Relaxed structures from a DFT study of the reaction Si-O + HCl → Si-Cl + H-O of one molecule with one Si-O bond in porous organosilicate glass (SiCOH) with two methyl groups to three Si (modelled as Si27C18O45H54)

They can include metastable forms, forms that only their symmetry keeps from distorting, and reference structures, such as a clean host or a free molecule. Many lattices were held, and may come from another functional. Learned potentials proposed many of the starting structures, and made any amorphous part.

A cell of the film with the gas or its products, at a minimum along the reaction's path (18 C, 1 Cl, 55 H, 45 O and 27 Si atoms), relaxed in r2SCAN+rVV10:
146
Lattice="12.8993 0.5674 -0.1927 0.5635 13.8189 0.6323 -0.2116 0.6282 13.1266" pbc="T T T"
Si 7.631 0.803 0.253
O 0.75 3.02 0.416
C 7.82 2.622 0.472
H 6.842 3.108 0.562
O 10.165 6.802 0.623
H 3.623 0.477 0.657
O 0.961 12.368 0.765
O 7.14 10.929 1.149
O 9.611 13.84 1.052
O 2.025 6.171 1.242
H 8.389 2.85 1.38
O 0.729 0.698 1.649
O 10.783 11.512 1.569
Si 0.448 2.272 1.809
O 12.456 6.704 1.926
H 6.289 14.029 2.036
O 7.25 13.963 2.041
O 11.81 3.136 2.057
Si 10.834 6.717 2.103
Si 10.525 13.029 2.101
Si 0.652 13.019 2.225
O 11.946 13.774 2.226
H 5.29 8.744 2.339
H 0.97 8.884 2.329
Si 1.097 6.465 2.546
H 6.951 8.283 2.739
H 10.56 9.076 2.745
Si 6.685 10.723 2.682
O 10.396 5.288 2.768
O 1.43 2.864 2.962
C 6.146 8.987 2.976
Cl 5.045 11.935 3.025
C 1.282 8.196 3.122
C 10.281 8.107 3.169
H 6.97 2.243 3.345
Si 11.172 3.979 3.298
H 9.197 8.099 3.312
H 2.364 11.631 3.31
H 2.319 8.422 3.387
C 1.339 11.934 3.534
O 9.822 12.959 3.549
H 0.733 11.026 3.617
O 1.539 5.421 3.718
O 7.869 11.145 3.687
H 0.661 8.388 4.003
H 5.85 8.83 4.017
H 5.422 1.766 4.05
O 10.138 3.052 4.109
Si 1.131 3.925 4.165
H 10.741 8.024 4.16
C 6.434 2.108 4.288
O 12.42 4.423 4.259
Si 8.801 12.165 4.547
H 1.331 12.43 4.509
H 12.494 1.189 4.594
H 6.356 3.083 4.782
H 11.781 13.849 4.8
H 2.431 0.522 5.127
H 10.418 10.454 5.241
Si 10.298 1.98 5.34
O 7.849 13.232 5.307
Si 7.307 0.89 5.354
O 1.958 3.534 5.48
O 8.857 1.311 5.598
C 12.136 14.53 5.577
C 9.795 11.194 5.752
H 3.904 1.063 5.951
C 2.834 0.875 6.082
H 10.452 11.858 6.322
H 9.153 10.666 6.463
H 12.396 13.95 6.468
Si 1.961 2.389 6.649
O 10.704 2.81 6.675
H 12.166 5.537 6.706
O 6.6 0.79 6.815
O 0.416 2.037 7.002
H 3.291 13.888 7.448
Si 12.008 3.244 7.538
C 12.119 5.073 7.696
H 7.872 3.506 7.793
O 2.649 3.063 7.955
H 11.245 5.477 8.218
Si 6.524 1.497 8.274
O 5.09 2.242 8.405
H 11.902 12.434 8.405
H 8.863 2.246 8.528
H 0.111 4.795 8.454
C 7.875 2.716 8.552
O 11.856 2.533 8.995
Si 3.721 2.728 9.124
H 10.254 12.322 9.06
C 11.254 12.73 9.237
H 11.187 13.823 9.24
H 7.742 3.185 9.534
H 4.365 5.059 9.528
O 3.127 1.512 10.033
O 7.163 14.132 10.021
C 4.011 4.229 10.147
H 9.346 6.166 10.235
Si 12.02 2.78 10.582
H 3.088 4.546 10.644
O 12.821 4.194 10.799
O 12.261 10.513 10.761
Si 11.951 12.122 10.818
H 4.767 4.04 10.918
H 9.758 3.61 11.021
H 8.381 7.409 11.044
H 3.486 7.45 11.046
H 6.998 9.443 11.138
H 9.85 1.85 11.227
C 9.018 6.536 11.212
O 0.038 1.054 11.426
C 10.378 2.794 11.406
O 0.442 12.315 11.363
O 11.28 8.204 11.567
Si 6.868 13.765 11.557
H 8.409 5.762 11.688
O 5.287 13.571 11.83
O 6.855 1.145 11.876
O 7.608 12.372 11.876
O 1.116 5.725 12.035
Si 12.26 9.424 11.963
H 5.562 10.009 11.998
Si 3.92 14.435 12.003
C 3.481 7.309 12.13
C 6.607 9.707 12.125
O 10.897 12.352 12.06
O 2.72 13.348 12.14
Si 0.034 4.559 12.306
Si 10.452 6.985 12.265
H 4.133 6.463 12.366
O 0.85 8.326 12.445
Si 1.123 13.381 12.361
H 10.474 2.918 12.491
O 11.474 5.73 12.452
H 3.906 8.206 12.591
H 8.136 3.696 12.753
Si 1.785 7.027 12.758
H 6.636 8.812 12.755
C 3.437 1.7 12.863
H 4.345 2.314 12.861
H 2.579 2.378 12.892
Si 7.569 11.085 12.858
O 9.116 10.636 13.092
O 11.687 10.175 13.303
Si 10.554 11.346 13.292

A cell of the film after the reaction (18 C, 1 Cl, 55 H, 45 O and 27 Si atoms), relaxed in r2SCAN+rVV10:
146
Lattice="12.8993 0.5674 -0.1927 0.5635 13.8189 0.6323 -0.2116 0.6282 13.1266" pbc="T T T"
Si 7.628 0.855 0.287
O 0.69 3.026 0.427
C 7.979 2.633 0.595
H 7.046 3.206 0.613
O 10.155 6.827 0.602
H 3.583 0.643 0.669
O 0.948 12.383 0.755
O 9.524 13.745 1.091
O 2.031 6.182 1.229
O 7.314 11.029 1.236
O 6.494 0.44 1.378
H 8.467 2.764 1.568
O 10.8 11.471 1.563
O 0.683 0.704 1.653
Si 0.404 2.276 1.82
O 12.454 6.67 1.878
H 6.52 13.46 1.95
O 11.766 3.131 2.074
Si 10.835 6.723 2.076
Si 10.504 12.977 2.108
Si 0.619 13.023 2.214
O 11.908 13.763 2.2
H 5.422 8.678 2.271
H 0.908 8.875 2.296
Si 1.082 6.459 2.522
H 7.116 8.217 2.498
O 10.367 5.306 2.744
Si 6.814 10.639 2.725
H 10.649 9.082 2.756
C 6.32 8.874 2.864
O 1.388 2.866 2.97
C 1.22 8.196 3.096
Cl 5.156 11.826 3.073
C 10.335 8.117 3.163
Si 11.134 4 3.299
H 9.252 8.147 3.313
H 2.363 11.709 3.33
H 6.88 2.217 3.383
H 2.248 8.446 3.38
C 1.314 11.944 3.525
H 0.764 10.998 3.565
O 9.842 12.88 3.574
O 1.522 5.427 3.705
O 7.944 11.027 3.802
H 6.11 8.609 3.904
H 5.37 1.61 4.048
H 0.58 8.377 3.966
O 10.091 3.094 4.119
H 10.795 7.996 4.15
Si 1.098 3.938 4.166
C 6.35 2.015 4.317
O 12.384 4.454 4.255
H 1.243 12.416 4.509
H 12.465 1.24 4.583
Si 8.866 12.098 4.621
H 6.198 2.964 4.842
H 11.757 13.904 4.764
H 2.373 0.545 5.082
Si 10.259 2.006 5.336
H 10.532 10.448 5.333
O 7.887 13.166 5.34
Si 7.29 0.837 5.367
O 1.917 3.552 5.487
O 8.827 1.318 5.58
C 12.107 14.572 5.553
C 9.897 11.184 5.836
H 3.847 1.061 5.921
C 2.776 0.876 6.045
H 10.546 11.879 6.379
H 12.367 13.977 6.435
Si 1.914 2.386 6.639
H 9.278 10.658 6.569
O 10.656 2.826 6.679
H 12.1 5.556 6.711
O 6.617 0.719 6.842
O 0.365 2.045 6.984
H 3.225 13.876 7.396
Si 11.967 3.255 7.534
C 12.086 5.084 7.698
H 7.872 3.483 7.768
O 2.6 3.022 7.964
Si 6.502 1.491 8.264
O 5.069 2.253 8.317
H 11.231 5.483 8.255
H 0.096 4.799 8.429
H 11.972 12.491 8.408
H 8.84 2.23 8.544
C 7.856 2.707 8.541
O 11.821 2.537 8.987
H 10.319 12.358 9.045
Si 3.716 2.697 9.095
C 11.316 12.764 9.24
H 11.246 13.857 9.268
H 7.709 3.195 9.512
H 4.31 5.041 9.484
O 3.192 1.457 10.013
C 4.004 4.201 10.116
O 7.095 14.17 10.057
H 9.291 6.211 10.217
Si 12.023 2.752 10.575
H 3.093 4.491 10.649
O 12.275 10.506 10.735
O 12.798 4.178 10.8
Si 12.002 12.122 10.812
H 4.795 4.032 10.856
H 3.479 7.355 11.008
H 9.747 3.504 11.083
H 8.339 7.445 11.056
C 8.978 6.57 11.203
H 6.852 9.551 11.216
H 9.9 1.748 11.271
O 0.085 1.034 11.365
C 10.405 2.706 11.441
O 0.51 12.279 11.366
O 11.279 8.201 11.539
Si 6.886 13.835 11.611
H 8.376 5.789 11.677
O 6.91 1.235 11.879
Si 12.275 9.411 11.93
O 7.654 12.453 11.925
O 1.088 5.707 12.038
O 5.327 13.616 11.976
Si 3.938 14.465 12.046
C 3.481 7.251 12.097
O 10.956 12.359 12.059
Si 10.428 6.999 12.241
C 6.544 9.826 12.229
H 5.506 10.172 12.178
O 2.763 13.347 12.188
Si -0.006 4.551 12.302
O 11.428 5.726 12.418
H 4.126 6.406 12.356
O 0.864 8.309 12.404
Si 1.16 13.371 12.359
H 10.53 2.824 12.523
H 3.918 8.158 12.523
Si 1.784 7.005 12.739
C 3.372 1.806 12.841
H 2.483 2.444 12.814
H 4.255 2.453 12.831
H 6.582 8.926 12.852
Si 7.617 11.159 12.892
H 8.426 3.689 12.964
O 9.152 10.637 13.031
O 11.716 10.158 13.279
Si 10.592 11.336 13.27

A cell of the film after the gas was taken out (18 C, 54 H, 45 O and 27 Si atoms), relaxed in r2SCAN+rVV10:
144
Lattice="12.8993 0.5674 -0.1927 0.5635 13.8189 0.6323 -0.2116 0.6282 13.1266" pbc="T T T"
H 8.176 2.701 -0.001
O 0.846 2.904 0.437
H 3.863 0.411 0.591
O 10.172 6.667 0.553
C 7.636 2.09 0.73
O 1.113 12.285 0.782
Si 8.177 14.155 0.823
H 6.631 2.502 0.854
O 7.024 10.686 1.001
O 9.646 13.479 1.032
O 1.97 6.087 1.216
O 11.01 11.319 1.644
O 0.817 0.606 1.7
H 8.162 2.185 1.687
O 7.093 13.274 1.662
Si 0.522 2.18 1.837
O 12.415 6.644 1.95
H 4.33 11.8 1.854
O 11.871 3.034 2.05
Si 10.789 6.605 2.059
Si 10.66 12.841 2.113
Si 6.754 11.763 2.185
Si 0.741 12.93 2.228
O 12.024 13.693 2.154
H 0.958 8.821 2.28
Si 1.062 6.403 2.529
O 10.385 5.156 2.705
C 5 11.672 2.712
H 10.501 8.94 2.765
O 1.471 2.795 3.003
H 9.036 7.998 3.062
C 10.129 7.967 3.098
C 1.261 8.14 3.082
H 4.786 10.699 3.165
Si 11.196 3.883 3.267
H 2.299 8.358 3.351
O 7.766 11.403 3.412
H 2.409 11.558 3.392
H 4.773 12.449 3.45
H 0.778 10.914 3.593
C 1.367 11.836 3.561
O 9.995 12.83 3.583
H 7.281 2.811 3.663
O 1.528 5.372 3.704
H 0.635 8.346 3.957
H 5.667 2.196 4.064
O 10.181 2.943 4.088
H 10.427 7.825 4.142
Si 1.135 3.881 4.175
O 12.42 4.364 4.242
Si 8.723 12.234 4.433
C 6.651 2.443 4.477
H 1.293 12.317 4.54
H 12.604 1.159 4.591
H 11.897 13.796 4.838
O 7.848 13.479 5.008
H 2.391 0.517 5.077
H 6.517 3.265 5.188
Si 7.407 0.986 5.31
Si 10.399 1.92 5.352
H 9.909 10.309 5.375
O 1.94 3.524 5.513
O 8.981 1.209 5.642
C 12.259 14.491 5.598
H 3.911 1.056 5.817
C 9.352 11.159 5.78
C 2.852 0.856 6.012
H 8.533 10.773 6.394
H 10.023 11.729 6.432
H 12.542 13.926 6.492
O 6.661 0.699 6.725
Si 2.008 2.356 6.658
O 10.786 2.801 6.656
H 12.262 5.498 6.775
O 0.487 1.99 7.094
H 3.361 13.856 7.369
Si 12.056 3.202 7.583
C 12.185 5.028 7.76
O 2.774 3.002 7.932
H 8.016 3.32 7.867
Si 6.604 1.33 8.222
H 11.304 5.44 8.263
O 5.2 2.124 8.381
H 11.905 12.395 8.448
H 8.967 1.991 8.53
H 0.167 4.735 8.541
C 7.992 2.485 8.576
O 11.818 2.466 9.017
Si 3.832 2.619 9.099
H 10.279 12.37 9.162
C 11.31 12.707 9.312
H 11.313 13.802 9.344
H 4.473 4.941 9.528
H 7.866 2.898 9.583
O 7.196 13.89 9.886
O 3.22 1.385 9.97
C 4.139 4.101 10.146
H 9.494 5.842 10.216
Si 12.044 2.645 10.608
H 3.227 4.407 10.668
O 12.251 10.392 10.723
H 4.914 3.908 10.895
H 8.442 7.076 10.926
Si 12.012 12.009 10.853
O -0.03 3.475 11.022
H 3.595 7.345 11.101
H 7.363 9.122 11.118
H 9.784 3.436 11.159
C 9.122 6.253 11.161
H 9.918 1.677 11.33
O 0.078 0.888 11.368
O 0.542 12.124 11.414
Si 6.942 13.518 11.427
C 10.436 2.628 11.502
O 11.29 8.055 11.497
H 8.542 5.475 11.667
O 7.618 12.086 11.721
O 5.364 13.42 11.761
Si 12.277 9.272 11.895
H 5.814 9.522 11.868
Si 4.019 14.315 11.946
O 1.213 5.572 12.006
C 6.877 9.36 12.069
O 10.993 12.232 12.124
O 2.808 13.241 12.102
Si 10.507 6.821 12.223
C 3.54 7.206 12.184
Si 0.122 4.425 12.318
O 0.877 8.176 12.327
Si 1.217 13.248 12.354
O 7.605 14.678 12.363
O 11.579 5.624 12.482
H 4.188 6.367 12.454
H 10.577 2.735 12.584
H 4.433 2.261 12.711
Si 1.818 6.908 12.73
H 3.933 8.107 12.664
H 6.979 8.498 12.735
C 3.562 1.601 12.784
H 2.67 2.232 12.848
Si 7.626 10.865 12.797
O 9.179 10.585 13.187
O 11.737 9.986 13.267
Si 10.657 11.203 13.34

A cell of the film with the gas or its products, at a minimum along the reaction's path (18 C, 1 Cl, 55 H, 45 O and 27 Si atoms), relaxed in r2SCAN+rVV10:
146
Lattice="13.1147 -0.3886 -0.0922 -0.3884 13.3201 0.3641 -0.1153 0.3827 12.5071" pbc="T T T"
H 6.068 -0.126 0.153
O 3.089 1.021 0.169
Cl 7.109 9.106 0.295
O 9.399 12.587 0.325
H 11.812 9.676 0.403
C 10.814 10.123 0.396
Si 10.897 11.961 0.406
O 0.81 5.129 0.662
Si 2.052 11.078 0.672
H 6.403 2.922 0.9
H 7.967 3.763 0.893
H 11.443 2.97 1.019
Si 2.26 5.682 1.147
H 7.436 10.091 1.089
Si 8.03 12.841 1.146
O 1.637 9.641 1.259
H 10.274 9.757 1.277
C 7.197 3.327 1.538
Si 3.11 0.371 1.641
O 8.594 0.84 1.706
H 3.376 3.582 1.738
O 11.631 12.508 1.762
O 1.973 7.086 1.888
O 2.457 12.093 1.873
H 6.765 4.132 2.14
H 4.49 8.876 2.141
O 7.775 11.551 2.157
O 4.566 0.611 2.29
C 3.104 4.498 2.272
Si 2.09 8.595 2.423
O 2.003 1.089 2.57
Si 7.905 2.009 2.603
H 4.021 4.933 2.684
C 3.799 8.962 2.988
H 2.445 4.216 3.1
H 6.531 8.965 3.21
O 12.692 10.577 3.182
Si 11.869 11.97 3.263
H 3.889 9.976 3.391
Si 5.535 0.264 3.539
O 6.748 1.324 3.532
O 9.034 2.612 3.592
O 0.998 8.748 3.621
Si 7.138 11.326 3.664
O 5.686 12.066 3.707
H 4.124 8.257 3.761
Si 1.197 1.133 3.967
C 7.052 9.522 3.989
O 10.459 11.706 4
H 8.074 9.133 4.058
O 12.675 13.049 4.15
H 11.254 6.274 4.156
O 0.638 2.62 4.267
Si 0.271 9.985 4.356
O 11.292 2.98 4.841
O 8.031 12.042 4.814
O 4.76 0.4 4.937
O 10.187 0.607 4.937
Si 9.873 2.199 4.923
H 6.553 9.328 4.944
H 2.86 6.261 5.034
H 9.873 7.052 4.953
C 10.827 6.543 5.127
O 2.154 0.706 5.19
O 1.375 10.851 5.169
Si 9.579 12.328 5.223
O 12.259 9.004 5.253
Si 12.822 2.862 5.369
O 0.214 4.763 5.729
H 10.626 5.611 5.663
Si 3.513 0.3 5.969
H 3.142 4.818 6.01
C 2.78 5.852 6.047
Si 11.973 7.625 6.068
H 2.614 8.477 6.222
H 7.96 2.165 6.448
C 8.932 2.67 6.434
O 0.303 7.294 6.434
H 8.75 3.749 6.468
Si 1.027 5.847 6.612
H 4.068 9.43 6.561
H 12.609 0.815 6.742
H 3.442 6.419 6.706
Si 2.029 10.792 6.658
H 9.88 10.457 6.787
C 10.033 11.54 6.82
O 2.987 12.087 6.849
C 12.927 1.85 6.91
C 3.029 9.258 6.862
H 11.095 11.706 7.036
H 3.837 2.447 7.142
H 9.474 2.388 7.343
C 3.796 1.389 7.419
H 0.835 2.212 7.392
O 11.317 8.053 7.492
H 12.293 2.278 7.695
O 0.776 10.863 7.699
H 9.453 11.95 7.654
H 4.742 1.135 7.91
H 3.017 8.887 7.891
H 2.992 1.257 8.15
O 0.948 5.44 8.191
H 4.857 10.192 8.946
H 4.808 7.273 9.123
Si 11.601 8.003 9.092
Si 0.533 10.766 9.291
O 12.372 6.615 9.431
O 12.551 9.248 9.527
H 2.606 3.579 9.634
H 4.487 5.593 9.576
Si 0.581 6.094 9.629
H 4.687 11.836 9.564
H 9.359 7.239 9.674
H 9.475 8.999 9.806
O -0.015 12.193 9.83
C 4.768 10.785 9.86
C 4.641 6.6 9.972
C 10.005 8.061 9.996
O 1.939 10.417 9.992
H 3.985 2.56 10.098
O 1.818 7.012 10.129
H 5.687 10.656 10.44
C 3.15 3.153 10.483
O 0.283 4.876 10.637
H 5.555 6.594 10.575
O 1.274 1.011 10.666
Si 3.308 10.283 10.853
Si 3.204 7.176 10.972
H 3.563 3.975 11.077
H 10.156 7.97 11.076
Si 0.007 12.991 11.235
H 7.06 0.899 11.433
O 3.409 8.742 11.354
Si 2.052 2.14 11.549
O 11.614 12.931 11.633
H 11.022 2.891 11.844
H 6.368 12.477 11.899
H 10.161 10.153 12.018
Si 0.075 4.383 12.179
O 3.184 11.262 12.158
O 0.949 3.021 12.341
O 3.093 6.317 12.346
H 10.826 4.583 12.351
O 0.67 12.06 12.383
C 11.429 3.679 12.486
C 6.502 13.389 12.49

A cell of the film with the gas or its products, at a minimum along the reaction's path (18 C, 1 Cl, 55 H, 45 O and 27 Si atoms), relaxed in r2SCAN+rVV10:
146
Lattice="13.1147 -0.3886 -0.0922 -0.3884 13.3201 0.3641 -0.1153 0.3827 12.5071" pbc="T T T"
O 3.25 0.931 0.124
Si 8.477 -0.123 0.402
O 0.863 5.021 0.452
Si 1.973 10.981 0.544
H 9.723 10.214 0.702
H 11.584 2.707 0.851
O 8.075 1.353 0.971
Si 2.272 5.613 1.004
O 1.567 9.536 1.11
Si 3.2 0.21 1.563
H 3.394 3.519 1.613
O 11.624 12.53 1.616
H 6.214 3.683 1.673
H 7.853 4.354 1.664
O 1.917 6.991 1.769
O 2.359 11.981 1.757
O 8.111 12.107 1.977
C 3.11 4.436 2.14
O 4.675 0.24 2.205
C 7.16 3.717 2.222
H 4.367 8.94 2.207
Si 1.957 8.503 2.306
Si 7.854 2.029 2.429
O 2.15 0.99 2.511
H 4.016 4.878 2.569
H 8.86 12.05 2.595
H 2.439 4.151 2.956
C 3.612 8.922 3.001
O 12.456 10.495 3.081
Si 11.798 11.973 3.112
O 9.288 2.06 3.197
H 6.971 4.189 3.192
O 6.862 1.115 3.352
O 0.762 8.64 3.405
Si 5.618 0.114 3.511
H 3.612 9.911 3.472
Cl 7.351 9.413 3.572
H 3.942 8.187 3.743
O 10.33 11.909 3.818
Si 1.256 1.026 3.853
O 5.71 11.896 4.035
O 0.686 2.514 4.114
H 11.125 6.104 4.088
O -0.391 13.343 4.086
Si 0.086 9.872 4.196
Si 9.887 2.052 4.707
O 11.316 2.813 4.653
O 4.795 0.55 4.837
Si 6.805 10.972 4.792
H 2.84 6.241 4.885
H 9.761 6.917 4.886
O 1.248 10.694 4.972
O 2.151 0.598 5.122
C 10.711 6.401 5.057
O 12.116 8.886 5.137
O 8.102 11.868 5.14
O 10.161 0.524 5.194
Si 12.842 2.752 5.195
Si 9.669 12.254 5.288
O 0.194 4.675 5.5
H 8.541 3.913 5.592
H 10.516 5.486 5.624
Si 3.553 0.172 5.817
H 3.134 4.777 5.827
H 7.771 2.348 5.903
C 8.731 2.874 5.883
C 2.747 5.801 5.884
Si 11.888 7.491 5.946
H 3.145 8.622 6.015
H 5.314 9.555 6.116
O 0.24 7.187 6.231
C 6.124 10.253 6.338
Si 0.983 5.751 6.409
Si 1.971 10.737 6.426
O 3.132 11.875 6.382
H 12.726 0.736 6.627
H 3.377 6.364 6.576
H 10.309 10.276 6.607
C 10.481 11.354 6.664
H 11.565 11.51 6.657
C 12.979 1.792 6.766
H 9.136 2.877 6.9
C 2.741 9.132 6.893
H 6.906 9.714 6.883
H 5.723 11.042 6.981
H 3.783 2.113 7.302
H 0.881 2.23 7.263
C 3.757 1.025 7.429
O 11.312 7.898 7.411
H 2.009 8.466 7.356
H 12.305 2.203 7.527
O 0.81 11.157 7.496
H 3.555 9.294 7.604
H 10.1 11.723 7.623
H 4.694 0.724 7.91
O 0.869 5.319 7.978
H 2.934 0.783 8.111
Si 11.746 7.966 8.977
H 5.071 10.005 9.041
H 4.911 7.287 9.052
Si 0.596 10.876 9.072
O 12.752 9.22 9.217
O 12.521 6.594 9.363
Si 0.644 5.949 9.453
H 2.845 3.5 9.576
H 4.975 11.674 9.628
H 4.868 5.65 9.716
H 9.695 9.051 9.741
O 2.05 10.604 9.717
O -0.073 12.203 9.718
H 9.56 7.288 9.815
O 1.986 6.738 9.885
C 4.902 10.624 9.927
H 4.213 2.455 10.014
C 4.82 6.711 9.979
C 10.232 8.133 9.998
C 3.388 3.052 10.415
O 0.319 4.724 10.444
O 1.561 0.871 10.546
H 5.684 6.945 10.608
H 5.711 10.419 10.635
Si 3.284 10.265 10.716
Si 3.244 7.122 10.838
H 7.005 0.495 10.885
H 3.813 3.86 11.021
H 10.463 8.161 11.067
Si 0.093 13.005 11.111
O 3.187 8.711 11.164
Si 2.268 2.034 11.452
H 9.886 10.762 11.468
H 7.044 12.122 11.545
O 11.785 13.207 11.505
H 11.124 2.701 11.67
Si 0.166 4.231 11.995
O 3.122 11.203 12.044
C 6.732 13.053 12.027
O 9.855 0.354 12.24
O 1.111 2.914 12.164
O 3.136 6.308 12.239
O 0.593 11.961 12.247
C 11.543 3.465 12.332
H 10.922 4.364 12.257
H 11.224 10.301 12.537
C 10.329 10.928 12.455
H 5.752 12.887 12.488
Si 10.766 12.704 12.679

A cell of the film after the reaction (18 C, 1 Cl, 55 H, 45 O and 27 Si atoms), relaxed in r2SCAN+rVV10:
146
Lattice="13.1147 -0.3886 -0.0922 -0.3884 13.3201 0.3641 -0.1153 0.3827 12.5071" pbc="T T T"
O 3.25 0.954 0.227
Si 10.871 12.188 0.285
O 7.298 11.528 0.361
Si 7.904 13.042 0.367
O 0.92 5.117 0.474
Si 2.076 11.012 0.641
H 11.603 2.831 0.819
H 7.968 3.456 0.752
H 6.307 2.87 0.975
Si 2.351 5.657 1.031
H 9.949 10.028 0.985
O 1.702 9.549 1.181
H 7.272 11.028 1.19
O 8.062 0.382 1.473
C 7.237 3.122 1.496
H 3.482 3.536 1.52
Si 3.203 0.252 1.676
O 11.545 12.536 1.732
O 2.038 7.006 1.862
O 2.461 11.997 1.871
C 3.182 4.414 2.101
H 7.032 3.963 2.166
O 4.655 0.384 2.359
Si 7.867 1.669 2.434
Si 2.031 8.521 2.397
H 4.441 8.942 2.397
O 2.1 0.992 2.595
H 4.081 4.834 2.566
H 2.508 4.071 2.892
O 9.261 2.027 3.182
C 3.656 8.936 3.162
Cl 7.508 9.753 3.151
O 12.533 10.543 3.151
Si 11.771 11.975 3.223
O 0.789 8.654 3.44
O 6.805 1.222 3.599
H 3.641 9.927 3.629
Si 5.581 0.178 3.665
H 3.942 8.196 3.917
Si 1.23 1.03 3.953
O 10.356 11.804 3.984
O 5.72 11.963 4.041
O 12.657 13.019 4.08
O 0.746 2.541 4.27
Si 0.092 9.861 4.253
H 10.915 5.987 4.419
O 11.321 2.762 4.602
Si 9.872 2.039 4.691
H 2.642 6.205 4.692
Si 6.832 10.978 4.683
O 4.757 0.479 5.018
O 12.06 8.853 5.112
O 1.238 10.617 5.113
O 2.113 0.515 5.199
O 10.101 0.52 5.22
H 9.649 6.933 5.231
O 8.07 11.833 5.242
Si 12.794 2.739 5.278
C 10.599 6.409 5.378
Si 9.643 12.236 5.385
H 8.568 3.954 5.506
H 3.016 4.745 5.609
H 5.359 9.25 5.605
O 0.069 4.67 5.668
C 2.66 5.778 5.7
H 7.795 2.417 5.93
C 8.757 2.933 5.852
Si 3.484 0.116 5.961
C 6.125 9.919 6.003
H 10.428 5.572 6.063
Si 11.873 7.541 6.057
H 3.139 8.556 6.12
H 3.381 6.33 6.308
O 0.218 7.209 6.28
Si 0.971 5.775 6.43
H 6.907 9.317 6.475
Si 1.95 10.652 6.571
O 3.079 11.824 6.557
H 12.635 0.692 6.662
C 12.84 1.752 6.837
H 10.265 10.325 6.802
H 5.659 10.554 6.764
C 10.404 11.409 6.837
H 9.196 2.992 6.854
H 11.484 11.59 6.872
C 2.789 9.073 7.016
H 3.593 2.094 7.4
H 0.706 2.219 7.412
O 11.423 8.084 7.523
C 3.628 1.011 7.556
H 12.096 2.123 7.551
H 2.118 8.398 7.553
O 0.765 11.017 7.634
H 3.653 9.274 7.656
H 9.971 11.789 7.768
H 4.579 0.779 8.048
O 1.053 5.419 8.021
H 2.816 0.741 8.24
H 4.922 7.268 9.022
Si 11.795 7.985 9.102
H 5.302 10.1 9.228
Si 0.637 10.836 9.235
O 12.536 6.564 9.363
Si 0.738 6.022 9.49
H 4.863 11.801 9.455
O -0.308 9.583 9.596
H 2.902 3.484 9.654
H 4.771 5.625 9.656
O 2.125 10.61 9.815
O -0.005 12.194 9.84
C 4.822 6.679 9.941
H 9.618 7.201 9.861
H 9.687 8.969 9.868
O 1.99 6.918 9.979
C 4.976 10.839 9.966
H 4.241 2.411 10.107
C 10.254 8.061 10.094
H 7.43 0.54 10.22
C 3.43 3.031 10.499
O 0.469 4.769 10.467
H 5.728 6.829 10.537
O 1.521 0.914 10.666
H 5.766 10.946 10.718
Si 3.405 10.351 10.783
Si 3.321 7.202 10.872
H 7.74 2.06 11.074
H 3.872 3.836 11.097
C 7.325 1.053 11.182
H 10.465 8.05 11.167
O 3.408 8.787 11.211
Si 0.113 12.996 11.239
H 6.256 1.138 11.406
Si 2.279 2.059 11.548
H 11.224 2.771 11.633
O 11.774 13.109 11.628
H 9.934 10.517 11.732
Si 0.243 4.314 12.021
O 3.208 11.269 12.12
O 9.781 0.101 12.232
H 10.976 4.452 12.163
O 1.16 2.99 12.256
C 11.599 3.561 12.293
O 3.208 6.384 12.271
O 0.673 11.988 12.378
H 11.4 10.203 12.69
C 10.457 10.759 12.661
